Relaxed structures from a DFT study of these cases:
- a 2-atom Ir cluster on α-cristobalite SiO2(101) with 4.9 single silanols per nm²
- a single Ir adatom on α-cristobalite SiO2(101) with 4.9 single silanols per nm²
- a 3-atom Ir cluster on α-cristobalite SiO2(101) with 4.9 single silanols per nm²
- a 4-atom Ir cluster on α-cristobalite SiO2(101) with 4.9 single silanols per nm²
- a 5-atom Ir cluster on α-cristobalite SiO2(101) with 4.9 single silanols per nm²
- a 6-atom Ir cluster on α-cristobalite SiO2(101) with 4.9 single silanols per nm²

They can include metastable forms and reference structures, such as a clean host or a free molecule. Learned potentials proposed many of the starting structures, and made any amorphous part.

A slab (H16Ir2O64Si32, net moment 4 μB), relaxed in r2SCAN+rVV10 with the first 40 atoms held:
114
Lattice="12.8567 0 0 -2.0524 12.6918 0 0 0 26.8" pbc="T T F"
H 7.08 2.814 2
H 3.353 5.987 2
H -0.375 9.16 2
H 8.755 12.333 2
H 1.73 0.184 2.474
H 10.859 3.357 2.474
H 7.132 6.53 2.474
H 3.405 9.703 2.474
O 5.86 1.102 3.332
O 2.133 4.275 3.332
O 11.262 7.448 3.332
O 7.535 10.621 3.332
Si 6.589 2.542 3.355
Si 2.862 5.715 3.355
Si -0.866 8.888 3.355
Si 8.264 12.061 3.355
Si 2.254 0.294 3.843
O 9.267 0.518 3.774
Si 11.383 3.467 3.843
O 5.539 3.691 3.774
Si 7.656 6.64 3.843
O 1.812 6.864 3.774
Si 3.929 9.813 3.843
O 10.941 10.037 3.774
O 0 2.816 3.898
O 9.129 5.989 3.898
O 5.402 9.162 3.898
O 1.675 12.335 3.898
Si 5.232 0.017 4.345
O 2.383 1.84 4.29
Si 1.505 3.19 4.345
O 11.512 5.013 4.29
Si 10.634 6.363 4.345
O 7.785 8.186 4.29
Si 6.907 9.536 4.345
O 4.058 11.359 4.29
O 7.806 2.578 4.414
O 4.078 5.75 4.414
O 0.351 8.923 4.414
O 9.48 12.096 4.414
Si 1.654 8.066 4.849
Si 10.78 11.235 4.849
Si 9.106 1.722 4.855
O 10.411 2.672 4.866
Si 5.373 4.891 4.853
O 6.679 5.842 4.865
O 2.952 9.026 4.861
O -0.779 12.197 4.865
O 5.264 0.666 5.82
O 1.489 3.841 5.823
O 10.671 6.985 5.831
O 6.931 10.176 5.826
O 5.136 4.311 6.342
O 1.487 7.488 6.344
O 10.592 10.637 6.338
O 8.926 1.169 6.366
O 1.726 11.708 7.215
Si 4.584 0.418 7.255
O 0.078 2.208 7.303
Si 0.855 3.641 7.288
O 9.202 5.338 7.252
Si 10.011 6.743 7.282
O 5.517 8.487 7.25
Si 6.279 9.915 7.275
O 3.57 1.628 7.59
O 8.994 7.964 7.587
O 5.252 11.114 7.619
O -0.158 4.828 7.674
Si 9.373 1.368 7.91
Si 5.66 4.49 7.864
Si 1.972 7.727 7.872
Si 11.08 10.837 7.867
O 7.13 3.847 8.009
O 3.434 7.096 8.129
O -0.3 10.247 8.116
O 10.857 0.759 8.157
O 2.115 9.302 8.21
O -1.664 12.421 8.2
Si 12.413 1.088 8.332
O 9.494 2.924 8.332
O 5.797 6.05 8.257
O 5.739 0.414 8.387
O 2.049 3.643 8.373
Si 8.639 4.306 8.371
O 11.151 6.769 8.422
Si 4.986 7.441 8.38
O 7.446 9.945 8.396
Si 1.243 10.649 8.35
Si 3.339 2.749 8.737
Si 8.764 9.071 8.746
O 8.332 0.554 8.838
O 4.638 3.703 8.849
Si -0.346 5.976 8.827
O 0.898 7.007 8.822
O 10.031 10.079 8.833
Si 5.009 12.247 8.752
O 8.774 5.082 9.785
O 5.222 8.109 9.847
O 1.455 11.331 9.816
O -0.186 1.669 9.877
H 0.739 1.839 10.141
O 2.903 2.013 10.13
H 6.126 8.059 10.186
O 8.426 8.335 10.157
H 2.349 11.267 10.178
O 4.65 11.549 10.177
H 3.314 1.166 10.337
O -0.408 5.38 10.314
H 8.809 7.46 10.296
H 5.085 10.718 10.395
H 8.963 4.542 10.598
H 11.835 4.651 10.555
Ir 11.069 2.506 11.097
Ir 9.435 3.28 12.412

A slab (H16Ir2O64Si32, net moment 2 μB), relaxed in r2SCAN+rVV10 with the first 40 atoms held:
114
Lattice="12.8567 0 0 -2.0524 12.6918 0 0 0 26.8" pbc="T T F"
H 7.08 2.814 2
H 3.353 5.987 2
H -0.375 9.16 2
H 8.755 12.333 2
H 1.73 0.184 2.474
H 10.859 3.357 2.474
H 7.132 6.53 2.474
H 3.405 9.703 2.474
O 5.86 1.102 3.332
O 2.133 4.275 3.332
O 11.262 7.448 3.332
O 7.535 10.621 3.332
Si 6.589 2.542 3.355
Si 2.862 5.715 3.355
Si -0.866 8.888 3.355
Si 8.264 12.061 3.355
Si 2.254 0.294 3.843
O 9.267 0.518 3.774
Si 11.383 3.467 3.843
O 5.539 3.691 3.774
Si 7.656 6.64 3.843
O 1.812 6.864 3.774
Si 3.929 9.813 3.843
O 10.941 10.037 3.774
O 0 2.816 3.898
O 9.129 5.989 3.898
O 5.402 9.162 3.898
O 1.675 12.335 3.898
Si 5.232 0.017 4.345
O 2.383 1.84 4.29
Si 1.505 3.19 4.345
O 11.512 5.013 4.29
Si 10.634 6.363 4.345
O 7.785 8.186 4.29
Si 6.907 9.536 4.345
O 4.058 11.359 4.29
O 7.806 2.578 4.414
O 4.078 5.75 4.414
O 0.351 8.923 4.414
O 9.48 12.096 4.414
Si 5.385 4.898 4.838
Si 10.77 11.234 4.836
Si 9.104 1.718 4.856
O 10.408 2.672 4.863
O 6.681 5.856 4.861
Si 1.651 8.067 4.858
O 2.951 9.025 4.862
O -0.775 12.182 4.871
O 10.68 7.014 5.818
O 6.956 10.203 5.809
O 5.204 0.615 5.855
O 1.551 3.781 5.852
O 5.235 4.316 6.33
O 10.482 10.585 6.285
O 8.899 1.155 6.356
O 1.483 7.518 6.371
O 9.307 5.273 7.207
O 5.453 8.574 7.187
Si 6.289 9.958 7.249
O 0.098 2.137 7.292
Si 0.906 3.535 7.314
Si 10.036 6.716 7.261
Si 4.648 0.436 7.362
O 1.782 11.726 7.45
O -0.095 4.761 7.639
O 8.962 7.868 7.613
O 5.301 11.173 7.606
O 3.694 1.681 7.753
Si 5.759 4.612 7.829
Si 11.039 10.719 7.784
Si 9.435 1.327 7.878
Si 1.975 7.695 7.907
O -0.322 10.119 7.86
O 10.901 0.683 8.033
O 7.201 3.95 8.11
O 5.902 6.185 8.146
O 3.458 7.1 8.121
O -1.662 12.3 8.14
O 9.57 2.885 8.282
Si 5.003 7.514 8.329
O 2.065 9.259 8.339
O 5.858 0.46 8.424
Si 12.432 1.046 8.382
Si 8.759 4.274 8.366
O 11.204 6.759 8.378
O 7.456 9.909 8.367
Si 1.137 10.573 8.372
O 2.052 3.553 8.466
Si 8.741 9.006 8.743
Si 3.462 2.862 8.826
O 4.664 3.946 8.799
Si -0.338 5.898 8.766
O 0.943 6.885 8.849
O 10.055 9.954 8.804
Si 5.099 12.256 8.797
O 8.424 0.558 8.87
O 8.974 4.986 9.816
O 5.238 8.175 9.799
O -0.019 1.378 9.886
O 0.887 11.089 9.923
Ir 1.502 0.049 10.062
H 6.144 8.14 10.138
H 9.864 4.915 10.189
O -0.715 5.22 10.195
O 8.36 8.314 10.164
O 4.814 11.524 10.208
H 5.024 10.589 10.296
O 3.547 2.458 10.429
H 8.746 7.453 10.359
H -0.187 4.482 10.517
H 1.57 11.456 10.522
H 4.325 2.866 10.825
Ir 2.746 0.823 11.788
H 0.204 12.461 12.834

A slab (H16Ir2O64Si32, net moment 4 μB), relaxed in PBEsol with the first 40 atoms held:
114
Lattice="12.8567 0 0 -2.0524 12.6918 0 0 0 26.8" pbc="T T F"
H 7.08 2.814 2
H 3.353 5.987 2
H -0.375 9.16 2
H 8.755 12.333 2
H 1.73 0.184 2.474
H 10.859 3.357 2.474
H 7.132 6.53 2.474
H 3.405 9.703 2.474
O 5.86 1.102 3.332
O 2.133 4.275 3.332
O 11.262 7.448 3.332
O 7.535 10.621 3.332
Si 6.589 2.542 3.355
Si 2.862 5.715 3.355
Si -0.866 8.888 3.355
Si 8.264 12.061 3.355
Si 2.254 0.294 3.843
O 9.267 0.518 3.774
Si 11.383 3.467 3.843
O 5.539 3.691 3.774
Si 7.656 6.64 3.843
O 1.812 6.864 3.774
Si 3.929 9.813 3.843
O 10.941 10.037 3.774
O 0 2.816 3.898
O 9.129 5.989 3.898
O 5.402 9.162 3.898
O 1.675 12.335 3.898
Si 5.232 0.017 4.345
O 2.383 1.84 4.29
Si 1.505 3.19 4.345
O 11.512 5.013 4.29
Si 10.634 6.363 4.345
O 7.785 8.186 4.29
Si 6.907 9.536 4.345
O 4.058 11.359 4.29
O 7.806 2.578 4.414
O 4.078 5.75 4.414
O 0.351 8.923 4.414
O 9.48 12.096 4.414
Si 9.107 1.719 4.878
O 10.416 2.674 4.879
Si 5.375 4.889 4.865
O 6.686 5.843 4.881
Si 1.658 8.069 4.857
O 2.96 9.028 4.88
Si 10.781 11.233 4.871
O -0.771 12.194 4.88
O 5.264 0.668 5.825
O 1.493 3.814 5.846
O 10.69 6.972 5.848
O 6.933 10.18 5.831
O 8.924 1.195 6.406
O 5.108 4.333 6.365
O 1.499 7.508 6.373
O 10.598 10.642 6.375
O 9.173 5.301 7.219
O 1.68 11.727 7.218
Si 4.563 0.432 7.259
O 0.051 2.168 7.332
Si 0.85 3.577 7.312
Si 9.973 6.708 7.274
O 5.489 8.5 7.258
Si 6.27 9.928 7.282
O 3.554 1.659 7.576
O 8.966 7.941 7.569
O 5.241 11.135 7.614
O -0.159 4.808 7.666
Si 5.621 4.514 7.899
Si 1.979 7.78 7.902
Si 11.04 10.847 7.932
Si 9.354 1.396 7.972
O 7.087 3.86 8.044
O 10.824 0.781 8.249
O 3.423 7.143 8.24
O -0.326 10.267 8.214
O 5.776 6.076 8.307
O 2.093 9.347 8.272
O -1.728 12.415 8.305
O 5.71 0.431 8.406
O 9.45 2.954 8.413
O 2.022 3.641 8.432
Si 8.593 4.334 8.412
Si 4.994 7.486 8.44
O 7.438 9.951 8.41
Si 1.217 10.707 8.405
Si 12.384 1.124 8.483
O 11.106 6.715 8.458
Si 3.325 2.733 8.775
Si -0.345 5.986 8.752
O 0.885 7.027 8.848
Si 8.728 9.024 8.761
Si 4.979 12.251 8.77
O 8.293 0.568 8.891
O 4.597 3.735 8.896
O 10.014 10.013 8.882
O 8.672 5.178 9.802
O 5.285 8.181 9.891
O 1.494 11.421 9.854
O -0.2 1.745 9.961
H 8.558 7.26 10.147
O 8.33 8.219 10.129
H 2.436 11.394 10.138
H 0.74 1.822 10.228
O 2.949 1.956 10.165
H 6.231 8.156 10.165
O 4.573 11.506 10.174
H 3.256 1.032 10.251
O -0.39 5.353 10.304
H 4.944 10.616 10.321
H 9.352 4.81 10.492
H 0.375 5.609 10.848
Ir 11.077 4.113 11.435
Ir 9.657 3.013 12.732

A slab (H16Ir2O64Si32, net moment 4 μB), relaxed in rev-vdW-DF2 with the first 40 atoms held:
114
Lattice="12.8567 0 0 -2.0524 12.6918 0 0 0 26.8" pbc="T T F"
H 7.08 2.814 2
H 3.353 5.987 2
H -0.375 9.16 2
H 8.755 12.333 2
H 1.73 0.184 2.474
H 10.859 3.357 2.474
H 7.132 6.53 2.474
H 3.405 9.703 2.474
O 5.86 1.102 3.332
O 2.133 4.275 3.332
O 11.262 7.448 3.332
O 7.535 10.621 3.332
Si 6.589 2.542 3.355
Si 2.862 5.715 3.355
Si -0.866 8.888 3.355
Si 8.264 12.061 3.355
Si 2.254 0.294 3.843
O 9.267 0.518 3.774
Si 11.383 3.467 3.843
O 5.539 3.691 3.774
Si 7.656 6.64 3.843
O 1.812 6.864 3.774
Si 3.929 9.813 3.843
O 10.941 10.037 3.774
O 0 2.816 3.898
O 9.129 5.989 3.898
O 5.402 9.162 3.898
O 1.675 12.335 3.898
Si 5.232 0.017 4.345
O 2.383 1.84 4.29
Si 1.505 3.19 4.345
O 11.512 5.013 4.29
Si 10.634 6.363 4.345
O 7.785 8.186 4.29
Si 6.907 9.536 4.345
O 4.058 11.359 4.29
O 7.806 2.578 4.414
O 4.078 5.75 4.414
O 0.351 8.923 4.414
O 9.48 12.096 4.414
Si 9.107 1.716 4.88
O 10.417 2.675 4.89
Si 5.373 4.887 4.868
O 6.687 5.843 4.891
Si 1.655 8.065 4.862
O 2.961 9.026 4.891
Si 10.78 11.231 4.875
O -0.768 12.193 4.89
O 5.26 0.671 5.831
O 1.501 3.834 5.842
O 10.692 6.986 5.848
O 6.931 10.182 5.836
O 8.918 1.154 6.396
O 5.098 4.305 6.359
O 1.476 7.476 6.367
O 10.583 10.624 6.372
O 9.181 5.301 7.208
O 1.728 11.693 7.241
Si 4.577 0.422 7.276
O 0.093 2.139 7.304
Si 0.86 3.572 7.308
Si 9.98 6.714 7.279
O 5.506 8.489 7.276
Si 6.277 9.927 7.296
O 3.546 1.63 7.614
O 8.965 7.939 7.596
O 5.238 11.128 7.643
O -0.181 4.774 7.68
Si 9.398 1.36 7.949
Si 5.655 4.476 7.881
Si 1.998 7.718 7.89
Si 11.077 10.815 7.919
O 7.118 3.794 7.985
O -0.294 10.194 8.148
O 10.869 0.72 8.19
O 3.447 7.051 8.166
O 5.841 6.043 8.274
O 2.143 9.288 8.263
O -1.648 12.387 8.289
O 5.732 0.443 8.422
Si 12.428 1.082 8.446
O 9.519 2.93 8.356
O 2.036 3.647 8.43
Si 8.619 4.288 8.372
Si 5.007 7.429 8.418
O 7.448 9.957 8.428
Si 1.246 10.639 8.395
O 11.113 6.709 8.467
Si 3.337 2.739 8.792
Si -0.345 5.958 8.773
Si 8.745 9.036 8.785
Si 5.004 12.263 8.793
O 8.338 0.563 8.898
O 4.631 3.718 8.897
O 0.909 6.978 8.856
O 10.042 10.017 8.892
O 8.668 5.099 9.787
O -0.196 1.712 9.932
O 5.225 8.086 9.904
O 1.459 11.318 9.873
H 0.728 1.766 10.25
O 2.952 2.01 10.21
H 8.636 7.316 10.237
H 6.144 8.051 10.24
O 8.374 8.258 10.179
H 2.378 11.283 10.211
O 4.612 11.553 10.222
O -0.407 5.317 10.325
H 3.338 1.133 10.387
H 9.298 4.704 10.484
H 5.063 10.723 10.451
H 0.349 5.568 10.885
Ir 11.083 3.908 11.411
Ir 9.647 2.622 12.534

A slab (H16Ir2O64Si32, net moment 4 μB), relaxed in PBEsol with the first 40 atoms held:
114
Lattice="12.8567 0 0 -2.0524 12.6918 0 0 0 26.8" pbc="T T F"
H 7.08 2.814 2
H 3.353 5.987 2
H -0.375 9.16 2
H 8.755 12.333 2
H 1.73 0.184 2.474
H 10.859 3.357 2.474
H 7.132 6.53 2.474
H 3.405 9.703 2.474
O 5.86 1.102 3.332
O 2.133 4.275 3.332
O 11.262 7.448 3.332
O 7.535 10.621 3.332
Si 6.589 2.542 3.355
Si 2.862 5.715 3.355
Si -0.866 8.888 3.355
Si 8.264 12.061 3.355
Si 2.254 0.294 3.843
O 9.267 0.518 3.774
Si 11.383 3.467 3.843
O 5.539 3.691 3.774
Si 7.656 6.64 3.843
O 1.812 6.864 3.774
Si 3.929 9.813 3.843
O 10.941 10.037 3.774
O 0 2.816 3.898
O 9.129 5.989 3.898
O 5.402 9.162 3.898
O 1.675 12.335 3.898
Si 5.232 0.017 4.345
O 2.383 1.84 4.29
Si 1.505 3.19 4.345
O 11.512 5.013 4.29
Si 10.634 6.363 4.345
O 7.785 8.186 4.29
Si 6.907 9.536 4.345
O 4.058 11.359 4.29
O 7.806 2.578 4.414
O 4.078 5.75 4.414
O 0.351 8.923 4.414
O 9.48 12.096 4.414
Si 9.108 1.719 4.873
O 10.417 2.672 4.881
Si 5.375 4.889 4.87
O 6.686 5.842 4.882
Si 1.658 8.067 4.863
O 2.959 9.028 4.877
Si 10.782 11.234 4.864
O -0.773 12.198 4.881
O 5.269 0.673 5.823
O 1.474 3.833 5.837
O 10.671 6.973 5.844
O 6.934 10.179 5.832
O 8.94 1.176 6.401
O 5.13 4.335 6.378
O 1.498 7.514 6.376
O 10.595 10.637 6.365
O 1.69 11.723 7.207
Si 4.568 0.429 7.255
Si 0.832 3.657 7.31
O 9.168 5.344 7.29
Si 9.994 6.745 7.296
O 5.512 8.479 7.26
Si 6.271 9.917 7.282
O 0.036 2.228 7.354
O 3.55 1.651 7.567
O 8.975 7.982 7.567
O 5.229 11.119 7.606
O -0.167 4.869 7.68
Si 5.627 4.506 7.921
Si 1.96 7.773 7.918
Si 11.057 10.844 7.912
Si 9.349 1.384 7.966
O 7.099 3.866 8.09
O 3.419 7.142 8.221
O -0.316 10.271 8.201
O -1.693 12.432 8.245
O 10.832 0.78 8.276
O 5.761 6.064 8.346
O 2.107 9.35 8.27
O 5.718 0.431 8.401
Si 12.398 1.113 8.412
O 9.458 2.94 8.397
O 2.031 3.673 8.399
Si 8.615 4.333 8.445
Si 4.981 7.483 8.444
O 7.436 9.972 8.414
Si 1.231 10.703 8.398
O 11.125 6.797 8.453
Si 3.303 2.738 8.749
Si 8.737 9.058 8.761
Si 4.976 12.232 8.764
O 8.3 0.546 8.882
O 4.604 3.695 8.903
Si -0.362 6.004 8.854
O 0.872 7.055 8.863
O 10.012 10.066 8.88
O 1.485 11.441 9.841
O 8.757 5.127 9.858
O 5.268 8.202 9.888
O -0.097 1.667 9.958
O 2.815 1.935 10.106
O 8.355 8.274 10.146
H 3.169 1.029 10.221
H 0.872 1.815 10.151
H 8.665 7.345 10.216
H 6.21 8.174 10.169
H 2.417 11.397 10.151
O 4.579 11.489 10.17
H 4.914 10.58 10.292
O -0.413 5.411 10.35
H 11.812 4.675 10.585
H 9.083 4.607 10.672
Ir 11.259 2.573 11.2
Ir 9.632 3.452 12.431

A slab (H16Ir2O64Si32, net moment 4 μB), relaxed in rev-vdW-DF2 with the first 40 atoms held:
114
Lattice="12.8567 0 0 -2.0524 12.6918 0 0 0 26.8" pbc="T T F"
H 7.08 2.814 2
H 3.353 5.987 2
H -0.375 9.16 2
H 8.755 12.333 2
H 1.73 0.184 2.474
H 10.859 3.357 2.474
H 7.132 6.53 2.474
H 3.405 9.703 2.474
O 5.86 1.102 3.332
O 2.133 4.275 3.332
O 11.262 7.448 3.332
O 7.535 10.621 3.332
Si 6.589 2.542 3.355
Si 2.862 5.715 3.355
Si -0.866 8.888 3.355
Si 8.264 12.061 3.355
Si 2.254 0.294 3.843
O 9.267 0.518 3.774
Si 11.383 3.467 3.843
O 5.539 3.691 3.774
Si 7.656 6.64 3.843
O 1.812 6.864 3.774
Si 3.929 9.813 3.843
O 10.941 10.037 3.774
O 0 2.816 3.898
O 9.129 5.989 3.898
O 5.402 9.162 3.898
O 1.675 12.335 3.898
Si 5.232 0.017 4.345
O 2.383 1.84 4.29
Si 1.505 3.19 4.345
O 11.512 5.013 4.29
Si 10.634 6.363 4.345
O 7.785 8.186 4.29
Si 6.907 9.536 4.345
O 4.058 11.359 4.29
O 7.806 2.578 4.414
O 4.078 5.75 4.414
O 0.351 8.923 4.414
O 9.48 12.096 4.414
Si 9.107 1.717 4.875
O 10.419 2.673 4.892
Si 5.374 4.887 4.873
O 6.688 5.843 4.892
Si 1.655 8.063 4.869
O 2.961 9.026 4.888
Si 10.781 11.232 4.869
O -0.77 12.197 4.892
O 5.265 0.675 5.829
O 1.487 3.844 5.836
O 10.675 6.992 5.842
O 6.933 10.184 5.836
O 8.921 1.146 6.391
O 5.125 4.304 6.371
O 1.476 7.481 6.373
O 10.581 10.627 6.367
O 1.731 11.691 7.232
Si 4.579 0.419 7.272
O 0.081 2.192 7.337
Si 0.848 3.642 7.31
O 9.2 5.327 7.272
Si 10.004 6.746 7.297
O 5.525 8.47 7.27
Si 6.275 9.917 7.292
O 3.541 1.625 7.604
O 8.968 7.966 7.596
O 5.225 11.111 7.632
O -0.185 4.828 7.689
Si 9.383 1.346 7.943
Si 5.665 4.472 7.903
Si 1.98 7.712 7.909
Si 11.087 10.815 7.905
O 7.137 3.807 8.037
O -0.289 10.2 8.141
O 10.868 0.712 8.198
O 3.444 7.055 8.156
O 5.829 6.035 8.313
O 2.151 9.291 8.265
O -1.627 12.403 8.254
O 5.735 0.439 8.418
Si 12.427 1.07 8.386
O 9.527 2.911 8.358
O 2.047 3.671 8.407
Si 8.65 4.288 8.405
Si 4.998 7.429 8.422
O 7.442 9.971 8.429
Si 1.254 10.636 8.39
O 11.142 6.793 8.455
Si 3.323 2.74 8.773
Si 8.749 9.063 8.782
Si 4.995 12.241 8.788
O 8.336 0.538 8.891
O 4.642 3.683 8.904
Si -0.359 5.972 8.862
O 0.905 6.995 8.877
O 10.038 10.059 8.89
O 8.778 5.067 9.833
O -0.159 1.651 9.943
O 5.221 8.117 9.894
O 1.451 11.341 9.86
H 0.786 1.803 10.194
O 2.862 1.985 10.164
H 6.138 8.072 10.234
O 8.385 8.305 10.189
H 2.357 11.282 10.225
O 4.61 11.527 10.214
H 3.252 1.11 10.345
H 8.742 7.402 10.304
O -0.436 5.364 10.358
H 5.015 10.662 10.408
H 11.782 4.639 10.581
H 9 4.53 10.653
Ir 11.134 2.465 11.249
Ir 9.442 3.232 12.491

A slab (H16Ir3O64Si32, net moment 3 μB), relaxed in r2SCAN+rVV10 with the first 40 atoms held:
115
Lattice="12.8567 0 0 -2.0524 12.6918 0 0 0 26.8" pbc="T T F"
H 7.08 2.814 2
H 3.353 5.987 2
H -0.375 9.16 2
H 8.755 12.333 2
H 1.73 0.184 2.474
H 10.859 3.357 2.474
H 7.132 6.53 2.474
H 3.405 9.703 2.474
O 5.86 1.102 3.332
O 2.133 4.275 3.332
O 11.262 7.448 3.332
O 7.535 10.621 3.332
Si 6.589 2.542 3.355
Si 2.862 5.715 3.355
Si -0.866 8.888 3.355
Si 8.264 12.061 3.355
Si 2.254 0.294 3.843
O 9.267 0.518 3.774
Si 11.383 3.467 3.843
O 5.539 3.691 3.774
Si 7.656 6.64 3.843
O 1.812 6.864 3.774
Si 3.929 9.813 3.843
O 10.941 10.037 3.774
O 0 2.816 3.898
O 9.129 5.989 3.898
O 5.402 9.162 3.898
O 1.675 12.335 3.898
Si 5.232 0.017 4.345
O 2.383 1.84 4.29
Si 1.505 3.19 4.345
O 11.512 5.013 4.29
Si 10.634 6.363 4.345
O 7.785 8.186 4.29
Si 6.907 9.536 4.345
O 4.058 11.359 4.29
O 7.806 2.578 4.414
O 4.078 5.75 4.414
O 0.351 8.923 4.414
O 9.48 12.096 4.414
Si 5.376 4.891 4.849
Si 1.651 8.063 4.845
Si 9.106 1.719 4.854
O 10.407 2.679 4.864
O 6.679 5.849 4.866
O 2.954 9.017 4.865
Si 10.777 11.236 4.855
O -0.777 12.192 4.863
O 5.276 0.664 5.82
O 1.513 3.826 5.834
O 10.664 7.007 5.825
O 6.912 10.205 5.813
O 5.171 4.311 6.342
O 1.48 7.438 6.33
O 10.571 10.643 6.344
O 8.93 1.153 6.354
Si 4.604 0.481 7.273
O 0.1 2.213 7.34
Si 0.897 3.617 7.309
O 9.204 5.379 7.266
Si 9.997 6.787 7.272
O 5.521 8.585 7.305
Si 6.281 10.021 7.281
O 1.659 11.828 7.261
O 3.648 1.749 7.568
O 8.992 8.002 7.606
O 5.258 11.209 7.635
O -0.086 4.861 7.663
Si 2.021 7.792 7.814
Si 9.427 1.37 7.883
Si 5.701 4.528 7.855
Si 11.1 10.852 7.864
O 7.165 3.888 8.049
O 2.145 9.379 7.981
O 10.892 0.738 8.111
O 3.462 7.112 8.077
O -0.293 10.206 8.05
O 9.571 2.944 8.245
O 5.86 6.109 8.179
O -1.63 12.424 8.208
Si 5.009 7.46 8.332
Si 1.235 10.68 8.325
O 5.754 0.46 8.406
Si 12.436 1.097 8.406
O 2.072 3.672 8.42
Si 8.695 4.291 8.358
O 11.168 6.807 8.397
O 7.478 10.04 8.364
Si 8.761 9.141 8.74
O 8.36 0.643 8.846
Si 3.4 2.809 8.763
Si -0.343 6.008 8.762
O 0.927 7.066 8.823
Si 5.042 12.327 8.807
O 4.661 3.823 8.869
O 10.068 10.083 8.855
O 8.851 4.966 9.833
O 1.492 11.331 9.781
O -0.244 1.666 9.914
O 5.272 8.02 9.878
H 6.202 8.155 10.143
O 8.319 8.421 10.14
O 3.067 2.057 10.162
H 0.652 1.679 10.269
O -0.564 5.472 10.275
O 4.921 11.671 10.272
H 3.536 1.24 10.364
H 9.541 4.619 10.404
H 8.791 7.625 10.407
H 4.173 11.078 10.475
H 1.522 10.731 10.564
H 0.17 5.057 10.739
Ir 1.399 8.027 10.806
Ir 3.635 8.694 11.16
Ir 1.926 9.445 12.603

A slab (H16Ir3O64Si32, net moment 3 μB), relaxed in r2SCAN+rVV10 with the first 40 atoms held:
115
Lattice="12.8567 0 0 -2.0524 12.6918 0 0 0 26.8" pbc="T T F"
H 7.08 2.814 2
H 3.353 5.987 2
H -0.375 9.16 2
H 8.755 12.333 2
H 1.73 0.184 2.474
H 10.859 3.357 2.474
H 7.132 6.53 2.474
H 3.405 9.703 2.474
O 5.86 1.102 3.332
O 2.133 4.275 3.332
O 11.262 7.448 3.332
O 7.535 10.621 3.332
Si 6.589 2.542 3.355
Si 2.862 5.715 3.355
Si -0.866 8.888 3.355
Si 8.264 12.061 3.355
Si 2.254 0.294 3.843
O 9.267 0.518 3.774
Si 11.383 3.467 3.843
O 5.539 3.691 3.774
Si 7.656 6.64 3.843
O 1.812 6.864 3.774
Si 3.929 9.813 3.843
O 10.941 10.037 3.774
O 0 2.816 3.898
O 9.129 5.989 3.898
O 5.402 9.162 3.898
O 1.675 12.335 3.898
Si 5.232 0.017 4.345
O 2.383 1.84 4.29
Si 1.505 3.19 4.345
O 11.512 5.013 4.29
Si 10.634 6.363 4.345
O 7.785 8.186 4.29
Si 6.907 9.536 4.345
O 4.058 11.359 4.29
O 7.806 2.578 4.414
O 4.078 5.75 4.414
O 0.351 8.923 4.414
O 9.48 12.096 4.414
Si 9.104 1.719 4.849
Si 5.376 4.891 4.838
Si 1.653 8.07 4.84
O 10.404 2.678 4.864
O 6.678 5.851 4.867
O 2.96 9.017 4.866
Si 10.783 11.239 4.856
O -0.774 12.194 4.863
O 5.273 0.69 5.81
O 1.499 3.834 5.83
O 10.684 7.016 5.822
O 6.878 10.061 5.875
O 8.93 1.122 6.339
O 5.166 4.262 6.299
O 1.455 7.507 6.336
O 10.611 10.669 6.36
O 1.898 11.617 7.168
Si 4.649 0.389 7.268
O 0.148 2.125 7.286
Si 0.973 3.517 7.323
O 9.337 5.314 7.259
Si 10.077 6.747 7.287
Si 6.372 9.89 7.396
O 3.573 1.483 7.707
O 9.058 7.931 7.681
O 5.673 8.454 7.671
O 5.34 11.081 7.726
Si 9.498 1.3 7.845
O 7.288 3.768 7.842
Si 5.778 4.341 7.786
O -0.024 4.715 7.804
Si 2.04 7.697 7.829
O 3.49 6.999 7.927
Si -1.667 10.848 7.867
O 10.95 0.626 8.016
O -0.183 10.225 8
O 9.67 2.865 8.226
O 5.87 5.898 8.231
Si 8.771 4.202 8.277
O 2.226 9.245 8.25
Si 1.353 10.604 8.3
O -1.563 12.4 8.293
O 5.845 0.383 8.361
Si 12.463 1.063 8.386
O 2.188 3.454 8.36
O 11.251 6.729 8.396
O 7.637 10.038 8.392
Si 4.989 7.22 8.453
O 4.904 3.417 8.741
O 8.456 0.57 8.844
Si -0.242 5.962 8.791
O 0.966 7.009 8.812
Si 8.891 9.105 8.792
Si 5.118 12.281 8.793
Si 3.484 2.636 8.913
O 10.221 10.015 8.86
O 8.869 4.881 9.766
O 1.513 11.317 9.768
O 12.478 1.704 9.872
O 4.927 7.511 10.095
H 3.433 0.626 10.204
O 3.433 1.6 10.242
H 0.404 2.141 10.235
O 8.504 8.463 10.237
H 2.312 11.09 10.259
O 4.82 11.681 10.279
O -0.478 5.516 10.381
H 8.386 4.441 10.471
H 9.029 7.719 10.542
H 5.729 7.852 10.513
H 11.547 5.094 10.628
H 5.557 11.596 10.885
Ir 3.706 5.841 11.128
Ir 1.485 5.065 11.227
Ir 3.247 3.518 11.269
